Relaxed structures from a DFT study of these cases:
- bulk polar (Pca21) ZrO2; stress-free
- bulk hcp Ru; stress-free
- a shorted capacitor of polar (Pca21) ZrO2 (111) between Ru(0001) electrodes; 6 cation planes thick, hcp Ru strained to fit the film, abrupt single-domain model

They can include metastable forms, forms that only their symmetry keeps from distorting, and reference structures, such as a clean host or a free molecule. Many lattices were held, and may come from another functional. Learned potentials proposed many of the starting structures, and made any amorphous part.

A periodic stack of film and electrode (48 O, 42 Ru and 24 Zr atoms), relaxed in r2SCAN+rVV10 with its third lattice vector free:
114
Lattice="-3.5037 6.2559 0 -7.3049 0 0 1.7172 1.4153 30.8811" pbc="T T T"
Zr -8.979 3.23 0.138
O -3.541 1.997 0.472
O -9.058 5.42 0.934
O -6.933 2.924 0.951
O -0.643 0.417 1.712
O -4.593 3.795 1.903
O -6.839 6.255 2.073
O -1.845 3.217 2.256
O -5.499 1.173 2.797
Zr -3.561 2.058 2.765
Zr -7.307 2.108 2.898
Zr -8.701 5.299 2.997
Zr -5.177 5.363 3.087
O -6.973 4.123 3.5
O -1.744 1.224 3.829
O -3.21 5.115 3.888
O -4.115 2.567 4.644
O -8.093 5.877 4.957
O -6.859 2.131 5.083
O -5.354 5.351 5.227
O -1.702 3.311 5.709
Zr -7.037 4.162 5.76
Zr -1.401 1.171 5.937
Zr -3.507 4.241 5.86
Zr -5.174 1.246 6.043
O -3.174 6.253 6.459
O -5.225 3.351 6.789
O -3.208 1.009 6.852
O -7.613 4.677 7.637
O -0.788 1.762 7.905
O -3.048 4.255 8.034
O -5.355 1.223 8.182
O -5.206 5.446 8.636
Zr -3.242 6.293 8.72
Zr -7.016 6.365 8.824
Zr -4.901 3.311 8.897
Zr -1.369 3.378 9.006
O -3.173 2.123 9.426
O -6.702 3.135 9.827
O -8.741 5.483 9.765
O -0.336 0.566 10.59
O -4.256 3.939 10.815
O -6.55 6.349 10.99
O -1.538 3.365 11.158
O -5.202 1.304 11.61
Zr -3.239 2.163 11.643
Zr -7.022 2.223 11.773
Zr -8.381 5.419 11.873
Zr -4.857 5.487 12.003
O -6.624 4.237 12.423
O -1.478 1.355 12.723
O -2.888 5.365 12.815
O -3.928 2.852 13.394
O -7.671 6.07 13.798
O -6.608 2.195 13.929
O -5.022 5.536 14.206
O -1.35 3.551 14.444
Zr -6.749 4.291 14.655
Zr -3.225 4.299 14.746
Zr -1.049 1.313 14.809
Zr -4.893 1.368 14.848
O -2.76 6.376 15.431
O -2.947 1.699 15.493
O -5.021 3.412 15.555
Ru -3.077 1.413 17.526
Ru -7.287 4.967 17.547
Ru -9.406 6.682 17.474
Ru -0.539 2.353 17.57
Ru -5.208 3.26 17.57
Ru -2.518 4.096 17.623
Ru -4.62 5.88 17.594
Ru -4.728 1.685 19.541
Ru -2.078 2.58 19.618
Ru -6.777 3.504 19.616
Ru -4.12 4.377 19.617
Ru -1.494 5.283 19.618
Ru -6.184 6.16 19.59
Ru -3.545 7.072 19.594
Ru -3.177 1.402 21.684
Ru -0.52 2.299 21.699
Ru -5.202 3.179 21.685
Ru -2.565 4.087 21.703
Ru -7.248 4.991 21.701
Ru -4.62 5.882 21.693
Ru -9.286 6.781 21.683
Ru -4.726 1.682 23.824
Ru -2.075 2.583 23.815
Ru -6.78 3.48 23.824
Ru -4.14 4.368 23.805
Ru -1.499 5.278 23.834
Ru -6.186 6.151 23.824
Ru -3.53 7.06 23.839
Ru -3.143 1.409 25.897
Ru -5.216 3.192 25.897
Ru -2.576 4.086 25.894
Ru -7.271 4.958 25.95
Ru -4.596 5.86 25.919
Ru -0.536 2.278 25.953
Ru -1.99 6.767 25.983
Ru -4.614 1.787 27.933
Ru -2.082 2.565 27.917
Ru -4.106 4.374 27.885
Ru -6.153 6.129 27.894
Ru -6.756 3.414 27.956
Ru -1.555 5.257 28.006
Ru -3.628 7.014 28.043
O -6.138 5.901 29.858
O -3.92 2.466 30.019
O 0.653 3.037 29.989
O -1.587 5.613 30.106
O -3.776 6.771 30.407
Zr -1.815 7.625 30.743
Zr -3.489 4.602 30.768
Zr -5.649 7.644 30.83

A periodic stack of film and electrode (47 O, 42 Ru and 24 Zr atoms), relaxed in r2SCAN+rVV10 with its third lattice vector free:
113
Lattice="-3.5037 6.2559 0 -7.3049 0 0 1.3975 1.3809 30.7704" pbc="T T T"
Zr -8.975 3.224 0.14
O -3.54 1.99 0.483
O -9.052 5.417 0.941
O -6.926 2.916 0.956
O -0.633 0.409 1.719
O -4.587 3.786 1.915
O -6.83 6.249 2.081
O -1.837 3.211 2.26
O -5.489 1.165 2.812
Zr -3.552 2.053 2.764
Zr -7.295 2.103 2.894
Zr -8.689 5.291 2.997
Zr -5.165 5.356 3.086
O -6.965 4.117 3.507
O -1.73 1.221 3.834
O -3.198 5.103 3.895
O -4.1 2.557 4.654
O -8.084 5.867 4.966
O -6.847 2.128 5.092
O -5.342 5.344 5.229
O -1.691 3.303 5.728
Zr -7.023 4.158 5.762
Zr -1.388 1.165 5.932
Zr -3.494 4.235 5.86
Zr -5.16 1.242 6.038
O -3.165 6.246 6.462
O -5.209 3.349 6.8
O -3.192 0.993 6.857
O -7.598 4.671 7.642
O -0.786 1.745 7.914
O -3.039 4.257 8.05
O -5.341 1.22 8.179
O -5.193 5.427 8.686
Zr -3.225 6.293 8.713
Zr -6.999 6.364 8.819
Zr -4.884 3.298 8.905
Zr -1.359 3.371 9.004
O -3.166 2.12 9.429
O -6.693 3.119 9.82
O -8.72 5.486 9.769
O -0.299 0.543 10.592
O -4.288 3.868 10.893
O -6.549 6.371 10.998
O -1.541 3.355 11.144
O -5.193 1.308 11.655
Zr -3.227 2.148 11.676
Zr -7.012 2.234 11.766
Zr -8.394 5.423 11.873
Zr -4.868 5.498 11.976
O -6.654 4.246 12.416
O -1.44 1.346 12.69
O -2.897 5.282 12.792
O -3.724 2.593 13.608
O -7.694 6.073 13.824
O -6.625 2.199 13.925
O -5.045 5.534 14.147
O -1.393 3.486 14.479
Zr -6.814 4.313 14.665
Zr -1.033 1.3 14.77
Zr -3.265 4.329 14.765
Zr -4.92 1.353 14.913
O -2.819 6.406 15.319
O -5.088 3.429 15.47
Ru -3.404 1.36 17.37
Ru -0.92 2.291 17.442
Ru -7.595 4.956 17.431
Ru -9.714 6.645 17.401
Ru -5.484 3.218 17.462
Ru -2.878 4.045 17.529
Ru -4.989 5.853 17.48
Ru -5.054 1.642 19.45
Ru -2.433 2.541 19.546
Ru -7.11 3.462 19.49
Ru -4.46 4.344 19.523
Ru -1.831 5.235 19.516
Ru -6.535 6.129 19.494
Ru -3.896 7.041 19.476
Ru -3.517 1.362 21.587
Ru -0.852 2.264 21.591
Ru -5.551 3.144 21.578
Ru -2.907 4.056 21.6
Ru -7.586 4.948 21.596
Ru -4.959 5.847 21.59
Ru -2.329 6.743 21.577
Ru -5.067 1.648 23.721
Ru -2.413 2.548 23.711
Ru -7.116 3.446 23.724
Ru -4.479 4.334 23.701
Ru -1.836 5.246 23.726
Ru -6.527 6.116 23.724
Ru -3.87 7.028 23.735
Ru -3.482 1.377 25.792
Ru -5.554 3.157 25.797
Ru -2.912 4.053 25.79
Ru -4.932 5.825 25.815
Ru -0.874 2.247 25.855
Ru -7.612 4.923 25.851
Ru -2.329 6.732 25.881
Ru -4.947 1.754 27.831
Ru -2.42 2.528 27.82
Ru -4.439 4.342 27.783
Ru -6.486 6.096 27.787
Ru -7.091 3.379 27.856
Ru -1.89 5.221 27.904
Ru -3.958 6.979 27.938
O -6.46 5.861 29.753
O -4.239 2.425 29.912
O 0.331 2.992 29.89
O -1.908 5.57 30.006
O -4.095 6.728 30.305
Zr -2.131 7.582 30.633
Zr -3.804 4.557 30.65
Zr -5.962 7.604 30.717
